Relaxed surfaces of Mo2C (P-31m)

Miller indices refer to the conventional cell with roughly a = 5.2 Å, c = 4.8 Å. A slab's termination, or an adsorbate's site, needn't be the most stable one. Unless it was free, the lattice is the bulk crystal's, which may come from another functional.

A (20-21) slab (15 C and 30 Mo atoms), relaxed in r2SCAN:
45
Lattice="5.2141 0 0 2.607 10.5291 0 0 0 24.4438" pbc="T T F"
Mo 4.365 10.427 7.632
C 5.168 0.788 7.699
Mo 3.54 7.566 7.985
C 5.332 8.597 7.951
Mo 4.167 4.64 8.147
C 2.481 5.75 8.251
Mo 3.649 1.929 8.426
Mo 7.027 9.591 8.66
Mo 6.116 6.892 8.991
Mo 1.793 4.167 9.441
Mo 0.843 1.293 9.636
C 5.187 5.157 9.801
Mo 4.37 9.056 9.983
C 2.583 2.348 10.144
Mo 3.47 6.28 10.313
C 2.605 10.12 10.53
Mo 4.305 3.462 10.692
Mo 3.481 0.665 11.076
Mo 6.943 8.362 11.313
Mo 6.087 5.601 11.697
C 5.226 9.441 11.88
Mo 1.726 2.808 12.058
C 2.607 6.656 12.222
Mo 3.488 10.504 12.386
C 5.202 3.871 12.564
Mo 4.341 7.711 12.747
Mo 3.485 4.95 13.131
Mo 4.34 2.118 13.367
Mo 6.123 9.85 13.752
C 2.609 3.192 13.914
Mo 1.744 7.032 14.131
C 5.238 0.435 14.299
Mo 6.058 4.256 14.461
C 5.241 8.155 14.643
Mo 1.764 1.49 14.808
Mo 3.421 9.145 15.003
Mo 4.312 6.42 15.453
Mo 3.401 3.721 15.784
Mo 4.173 0.854 16.018
C 2.733 7.562 16.193
Mo 6.261 8.672 16.296
C 5.096 4.715 16.493
Mo 1.674 5.746 16.459
C 2.653 1.995 16.745
Mo 0.849 2.885 16.812

A (21-32) slab (24 C and 48 Mo atoms), relaxed in r2SCAN with the first 27 atoms held:
72
Lattice="7.0572 0 0 -0.6474 11.4431 0 0 0 25.4455" pbc="T T F"
Mo 0.488 1.12 10.752
Mo 4.643 10.65 10.76
C -0.324 10.473 10.987
Mo 6.57 8.383 11.223
Mo 1.767 10.296 11.214
C 1.926 2.485 11.45
Mo 1.438 6.116 11.685
Mo 3.692 8.03 11.676
C 3.529 5.939 11.912
Mo 3.364 3.849 12.147
Mo 5.619 5.763 12.139
C 5.455 3.673 12.374
Mo 5.291 1.582 12.609
Mo 0.488 3.496 12.601
C 0 7.127 12.836
Mo 2.414 1.229 13.063
Mo -0.488 10.759 13.071
C 1.602 10.582 13.298
Mo 1.438 8.492 13.533
Mo 3.693 10.406 13.525
C 3.529 8.315 13.761
Mo 3.365 6.225 13.996
Mo 5.619 8.139 13.987
C 5.778 0.327 14.223
Mo 0.488 5.872 14.449
Mo 5.291 3.958 14.458
C 0.324 3.782 14.685
C 0.062 0.099 7.53
C 1.667 3.464 7.546
Mo 1.839 5.441 7.721
Mo 6.6 3.586 7.897
C 3.578 1.163 8.034
Mo 1.47 1.425 8.106
Mo 3.678 3.253 8.183
Mo 5.649 1.098 8.419
C 5.081 4.812 8.466
Mo 2.583 10.672 8.701
C -0.315 8.094 8.911
Mo -0.099 10.19 8.909
Mo 4.69 8.166 9.147
Mo 6.571 6.05 9.347
Mo 1.684 7.924 9.478
C 1.61 5.827 9.63
Mo 1.444 3.725 9.824
Mo 3.731 5.687 9.794
C 3.211 9.262 10.034
Mo 3.386 1.513 10.28
Mo 5.611 3.396 10.277
C 5.463 1.302 10.5
Mo 0.142 1.674 14.934
Mo 2.418 3.613 14.887
C 2.244 1.514 15.165
Mo 4.337 1.316 15.404
Mo 1.447 10.863 15.388
C 3.854 4.978 15.649
Mo 5.656 10.525 15.839
Mo 3.334 8.571 15.876
C 5.456 8.425 16.053
Mo 5.38 6.335 16.187
Mo 0.517 8.21 16.329
Mo 2.348 6.058 16.522
Mo 0.074 4.067 16.685
C 0.308 6.147 16.79
Mo 4.491 3.579 17.012
Mo 2.077 1.697 17.176
C 1.982 9.496 17.19
Mo 6.31 1.416 17.433
Mo 3.424 11.04 17.472
C 4.14 1.67 17.661
Mo 0.473 10.723 17.826
Mo 5.261 8.865 17.956
C 5.434 10.846 18.113

A (30-32) slab (27 C and 54 Mo atoms), relaxed in r2SCAN:
81
Lattice="5.2141 0 0 0 16.8855 0 0 0 26.0342" pbc="T T F"
Mo 1.667 10.728 7.503
Mo 0.927 13.472 7.637
Mo 1.755 16.358 7.647
C 5.088 11.618 7.656
C 5.163 0.331 7.824
C 2.716 14.506 7.758
Mo 3.521 12.674 8.52
Mo 4.426 15.39 8.569
Mo 3.645 1.38 8.682
Mo 4.149 4.1 8.735
Mo 4.461 9.899 8.736
Mo 3.488 7.093 8.915
C 2.486 5.228 8.995
C 0.102 8.004 8.974
C 2.619 10.863 9.213
Mo 0.832 0.606 9.815
Mo 1.741 9.018 9.785
Mo 0.892 11.942 9.803
Mo 1.766 14.7 9.829
Mo 0.882 6.241 9.859
Mo 1.791 3.491 9.976
C 2.576 1.589 10.432
C 5.191 4.419 10.433
C 5.209 15.688 10.489
Mo 4.284 2.643 11.127
Mo 3.463 5.444 11.098
Mo 4.341 8.25 11.094
Mo 3.555 11.037 11.072
Mo 4.335 13.857 11.069
Mo 3.485 16.702 11.153
C 2.601 9.252 11.731
C 0.02 12.061 11.745
C 2.618 14.892 11.762
Mo 1.741 7.427 12.316
Mo 1.713 1.811 12.389
Mo 0.865 4.628 12.389
Mo 0.9 10.253 12.439
Mo 1.761 13.06 12.359
Mo 0.874 15.888 12.384
C 5.193 2.814 13.025
C 2.607 5.622 13.017
C 0.021 8.429 13.009
Mo 4.315 0.99 13.595
Mo 4.349 6.616 13.645
Mo 3.501 9.433 13.646
Mo 3.473 3.817 13.719
Mo 4.34 12.241 13.65
Mo 3.454 15.069 13.675
C 2.613 1.992 14.303
C 2.596 13.237 14.272
C 5.194 16.068 14.289
Mo 0.873 2.994 14.94
Mo 1.751 5.8 14.936
Mo 0.93 8.601 14.907
Mo 1.729 11.427 14.881
Mo 1.659 0.207 14.962
Mo 0.879 14.272 14.965
C 0.005 12.441 15.545
C 0.023 6.825 15.601
C 2.638 9.655 15.602
Mo 3.423 7.753 16.058
Mo 3.473 2.226 16.249
Mo 4.332 5.002 16.175
Mo 4.382 10.637 16.219
Mo 3.448 13.429 16.205
Mo 4.322 16.187 16.231
C 2.595 0.381 16.821
C 2.728 6.016 17.04
C 5.112 3.24 17.06
Mo 1.726 4.151 17.119
Mo 0.753 1.344 17.298
Mo 1.065 7.144 17.299
Mo 1.569 9.864 17.352
Mo 0.788 12.739 17.465
Mo 1.693 15.455 17.515
C 0.051 10.912 18.21
C 2.498 13.623 18.277
Mo 3.459 11.772 18.387
Mo 4.287 14.657 18.397
C 0.126 16.511 18.378
Mo 3.547 0.515 18.532

A (21-32) slab (24 C and 48 Mo atoms), relaxed in r2SCAN with the first 26 atoms held:
72
Lattice="7.0572 0 0 -0.6474 11.4431 0 0 0 25.6637" pbc="T T F"
Mo 3.365 6.225 10.987
Mo 5.619 8.139 10.979
C 5.778 0.327 11.214
Mo 5.291 3.958 11.45
Mo 0.488 5.872 11.441
C 0.324 3.782 11.676
Mo 0.16 1.691 11.912
Mo 2.414 3.605 11.904
C 2.25 1.515 12.139
Mo 4.34 1.338 12.365
Mo 1.439 10.868 12.374
C 3.852 4.97 12.601
Mo 3.364 8.601 12.836
Mo 5.619 10.515 12.828
C 5.455 8.424 13.063
Mo 5.291 6.334 13.298
Mo 0.488 8.248 13.29
C 0.324 6.157 13.525
Mo 0.16 4.067 13.761
Mo 2.414 5.981 13.752
C 1.926 9.612 13.987
Mo 2.086 1.801 14.223
Mo 4.34 3.714 14.214
C 4.176 1.624 14.45
Mo 6.266 1.447 14.677
Mo 3.364 10.977 14.685
C 5.447 1.117 7.439
Mo 3.422 1.297 7.676
C -0.273 10.441 7.784
Mo 0.346 1.047 7.93
Mo 4.624 10.569 8.034
C 1.868 2.557 8.306
Mo 1.791 10.394 8.268
Mo 6.482 8.496 8.404
C 3.551 5.906 8.689
Mo 3.795 8.006 8.754
Mo 1.513 6.043 8.955
Mo 3.375 3.837 9.24
C 5.483 3.678 9.266
Mo 5.537 5.716 9.269
Mo 5.324 1.622 9.573
Mo 0.494 3.508 9.593
C -0.015 7.123 9.792
Mo -0.49 10.744 10.043
Mo 2.41 1.222 10.081
C 1.61 10.573 10.278
Mo 1.442 8.483 10.542
Mo 3.712 10.407 10.545
C 3.531 8.314 10.733
C 5.456 10.787 14.93
Mo 5.35 8.687 15.169
Mo 0.486 10.596 15.175
C 0.624 2.857 15.413
Mo 0.181 6.5 15.59
Mo 2.419 8.387 15.627
C 2.294 6.284 15.838
Mo 2.157 4.186 15.978
Mo 4.365 6.048 16.032
Mo 6.223 3.99 16.408
Mo 3.953 1.905 16.534
C 4.159 4 16.498
Mo 1.267 1.436 16.735
C 5.785 7.356 16.927
Mo 5.278 11.005 17.003
Mo 2.389 10.684 17.326
Mo 0.203 8.849 17.362
C 0.276 10.932 17.415
Mo 4.278 8.558 17.601
Mo 1.96 6.655 17.784
C 4.454 0.563 17.904
C 2.204 8.668 17.949
Mo 6.625 5.904 18.074

A (20-23) slab (24 C and 48 Mo atoms), relaxed in r2SCAN with the first 29 atoms held:
72
Lattice="5.2141 0 0 2.607 16.5523 0 0 0 26.4848" pbc="T T F"
Mo 4.345 2.18 11.182
Mo 6.083 6.018 11.41
Mo 4.345 9.84 11.615
C 5.214 11.76 11.729
Mo 6.083 13.679 11.843
C 5.214 15.59 11.945
Mo 1.738 0.948 12.047
C 2.607 2.867 12.161
Mo 3.476 4.787 12.275
Mo 1.738 8.609 12.48
Mo 3.476 12.447 12.708
Mo 6.952 16.269 12.912
C 5.214 1.636 13.026
Mo 0.869 3.555 13.14
C 5.214 5.466 13.242
Mo 4.345 7.377 13.345
C 5.214 9.296 13.459
Mo 6.083 11.215 13.573
Mo 4.345 15.037 13.777
Mo 3.476 2.323 14.005
Mo 1.738 6.145 14.21
C 2.607 8.064 14.324
Mo 3.476 9.983 14.437
C 2.607 11.894 14.54
Mo 6.952 13.805 14.642
C 2.607 15.724 14.756
Mo 0.869 1.091 14.87
Mo 4.345 4.913 15.074
Mo 6.083 8.751 15.303
Mo 6.882 16.026 7.545
C 2.481 0.293 7.995
C 5.144 12.991 8.232
Mo 4.401 14.846 8.293
Mo 3.468 2.015 8.677
Mo 1.666 5.847 8.822
Mo 6.854 13.61 9.057
Mo 0.903 0.863 9.245
C 5.299 2.801 9.158
C 2.598 15.485 9.18
C 5.095 6.624 9.328
Mo 4.453 4.633 9.648
Mo 4.362 12.357 9.927
Mo 6.099 8.364 10.006
Mo 6.044 16.194 10.106
Mo 1.765 3.384 10.275
C 2.618 5.32 10.448
Mo 3.515 7.266 10.537
C 2.696 9.211 10.483
C 2.589 12.976 10.816
Mo 1.785 11.035 10.866
Mo 3.502 14.901 10.968
Mo 4.322 12.584 15.512
C 5.179 14.51 15.639
Mo 6.044 16.435 15.653
C 2.524 1.715 15.997
Mo 1.706 3.668 15.952
C 2.597 5.621 16.04
Mo 3.462 7.558 16.212
Mo 6.973 11.314 16.362
Mo 4.335 2.572 16.481
Mo 3.413 15.072 16.544
Mo 5.979 6.309 16.847
C 5.342 4.313 17.158
Mo 4.349 10.124 17.238
C 5.134 8.151 17.335
C 5.22 12.056 17.348
Mo 6.191 13.878 17.324
Mo 3.555 5.088 17.662
Mo 1.742 8.972 17.789
Mo 3.381 12.714 18.072
C 2.769 10.718 18.426
Mo 6.244 11.551 18.967

A (2-1-11) slab (30 C and 60 Mo atoms), relaxed in r2SCAN:
90
Lattice="9.031 0 0 0 10.847 0 0 0 26.0104" pbc="T T F"
C 7.5 3.301 7.478
C 6.046 8.725 7.478
C 4.537 1.265 8.225
C 9.01 6.688 8.225
Mo 7.59 5.096 8.349
Mo 5.956 10.52 8.349
Mo 0.092 0.036 8.39
Mo 4.424 5.459 8.39
Mo 1.361 5.109 8.49
Mo 3.154 10.533 8.49
Mo 6.062 2.667 8.685
Mo 9.021 2.688 8.652
Mo 4.526 8.111 8.652
Mo 7.484 8.09 8.685
Mo 2.954 2.52 8.811
Mo 1.562 7.944 8.811
C 3.041 4.52 9.49
C 5.956 4.602 9.499
C 1.474 9.943 9.49
C 7.591 10.025 9.499
Mo 4.494 1.015 10.509
Mo 1.534 1.066 10.532
Mo 7.509 1.072 10.505
Mo 0.021 6.439 10.509
Mo 2.981 6.49 10.532
Mo 6.037 6.495 10.505
C 0.002 2.518 10.711
C 4.513 7.942 10.711
Mo 4.5 3.919 10.862
Mo 1.509 3.957 10.934
Mo 7.497 3.971 10.908
Mo 0.016 9.343 10.862
Mo 3.007 9.381 10.934
Mo 6.049 9.394 10.908
C 3.008 0.408 11.883
C 6.017 0.421 11.854
C 1.508 5.831 11.883
C 7.53 5.844 11.854
Mo 0.007 2.286 12.815
Mo 3.018 2.292 12.84
Mo 6.016 2.317 12.797
Mo 1.497 7.716 12.84
Mo 4.509 7.709 12.815
Mo 7.531 7.741 12.797
C 4.516 3.76 13.005
C 0 9.183 13.005
Mo 3.015 5.202 13.213
Mo 6.013 5.227 13.171
Mo 9.024 5.233 13.196
Mo 1.5 10.626 13.213
Mo 4.522 10.657 13.196
Mo 7.534 10.65 13.171
C 7.523 1.688 14.127
C 6.023 7.111 14.127
C 1.501 1.675 14.156
C 3.014 7.098 14.156
Mo 1.534 3.548 15.102
Mo 4.531 3.6 15.149
Mo 7.522 3.562 15.076
Mo 2.982 8.972 15.102
Mo 6.024 8.985 15.076
Mo 9.015 9.023 15.149
C 9.029 5.001 15.3
C 4.518 10.424 15.3
Mo 2.994 1.024 15.505
Mo 6.05 1.03 15.479
Mo 9.01 1.08 15.502
Mo 1.522 6.447 15.505
Mo 4.537 6.504 15.502
Mo 7.497 6.453 15.479
C 3.075 2.917 16.511
C 5.99 2.999 16.521
C 1.44 8.341 16.511
C 7.557 8.423 16.521
Mo 6.077 4.999 17.199
Mo 7.469 10.422 17.199
Mo 2.969 4.852 17.325
Mo 1.547 10.276 17.325
Mo 0.01 4.831 17.358
Mo 4.505 10.255 17.358
Mo 7.67 2.41 17.52
Mo 5.877 7.833 17.52
Mo 4.607 2.06 17.621
Mo 8.939 7.483 17.621
Mo 1.441 2.423 17.661
Mo 3.075 7.846 17.661
C 0.021 0.831 17.786
C 4.494 6.254 17.786
C 1.531 4.218 18.533
C 2.985 9.641 18.533

A (2-1-12) slab (18 C and 36 Mo atoms), relaxed in r2SCAN:
54
Lattice="7.0572 0 0 0 9.031 0 0 0 26.3034" pbc="T T F"
Mo 6.638 0 7.597
C 3.356 0 8.527
C 6.754 1.678 8.646
C 6.754 7.353 8.646
Mo 1.812 1.382 8.759
Mo 1.812 7.649 8.759
Mo 4.716 1.439 9.192
Mo 4.537 4.516 9.221
Mo 4.716 7.592 9.192
Mo 6.936 0 10.247
Mo 6.923 2.994 10.229
Mo 6.923 6.037 10.229
C 1.273 4.516 10.35
C 4.81 3.041 10.527
C 4.81 5.99 10.527
Mo 2.679 3.021 10.738
Mo 2.679 6.01 10.738
Mo 2.74 0 10.821
Mo 4.969 1.494 11.965
Mo 5.061 4.516 12.001
Mo 4.969 7.537 11.965
C 6.427 0 12.313
C 2.878 1.543 12.271
C 2.878 7.488 12.271
Mo 0.785 1.549 12.506
Mo 0.785 7.482 12.506
Mo 0.735 4.516 12.586
Mo 3.101 0 13.717
Mo 3.052 2.966 13.798
Mo 3.052 6.065 13.798
C 0.958 2.973 14.033
C 4.466 4.516 13.991
C 0.958 6.058 14.033
Mo 5.833 0 14.302
Mo 5.925 3.021 14.338
Mo 5.925 6.01 14.338
Mo 1.097 4.516 15.482
Mo 1.158 1.494 15.565
Mo 1.158 7.537 15.565
C 6.084 1.474 15.776
C 6.084 7.557 15.776
C 2.564 0 15.954
Mo 3.971 1.521 16.075
Mo 3.957 4.516 16.056
Mo 3.971 7.51 16.075
Mo 6.357 0 17.082
Mo 6.178 3.077 17.111
Mo 6.178 5.954 17.111
Mo 2.024 3.134 17.544
Mo 2.024 5.897 17.544
C 4.14 2.838 17.658
C 4.14 6.193 17.658
C 0.48 4.516 17.776
Mo 4.256 4.516 18.706

A (10-10) slab (18 C and 36 Mo atoms), relaxed in r2SCAN:
54
Lattice="5.2141 0 0 0 9.5116 0 0 0 28.1265" pbc="T T F"
C 0 4.756 7.286
Mo 3.504 3.777 7.538
Mo 1.711 5.735 7.538
C 2.542 2.238 8.606
C 2.672 7.273 8.606
Mo 0.954 3.568 8.846
Mo 4.26 5.944 8.846
Mo 4.27 1.132 9.004
Mo 0.944 8.38 9.004
Mo 1.784 1.185 10.257
C 5.21 2.331 10.29
Mo 3.493 3.596 10.258
Mo 1.721 5.916 10.258
C 0.004 7.181 10.29
Mo 3.43 8.326 10.257
C 2.607 0 11.795
Mo 4.32 1.195 11.832
Mo 0.882 3.562 11.771
C 2.607 4.756 11.774
Mo 4.332 5.95 11.771
Mo 0.894 8.317 11.832
Mo 1.734 1.187 13.316
C 0 2.388 13.31
Mo 3.478 3.578 13.312
Mo 1.737 5.934 13.312
C 0 7.124 13.31
Mo 3.48 8.325 13.316
Mo 4.344 1.178 14.814
C 2.607 2.368 14.817
Mo 0.873 3.569 14.81
Mo 4.341 5.943 14.81
C 2.607 7.144 14.817
Mo 0.87 8.334 14.814
Mo 3.501 3.561 16.295
C 0 4.756 16.332
Mo 1.713 5.951 16.295
C 0 0 16.352
Mo 1.725 1.194 16.356
Mo 3.489 8.317 16.356
C 2.611 2.425 17.836
C 2.603 7.087 17.836
Mo 4.328 1.16 17.869
Mo 0.823 3.57 17.87
Mo 4.391 5.941 17.87
Mo 0.886 8.352 17.869
Mo 3.551 3.624 19.122
Mo 1.663 5.887 19.122
Mo 1.653 1.188 19.281
Mo 3.561 8.323 19.281
C 0.065 2.517 19.52
C 5.149 6.994 19.52
Mo 4.318 0.979 20.588
Mo 0.896 8.533 20.588
C 2.607 0 20.841
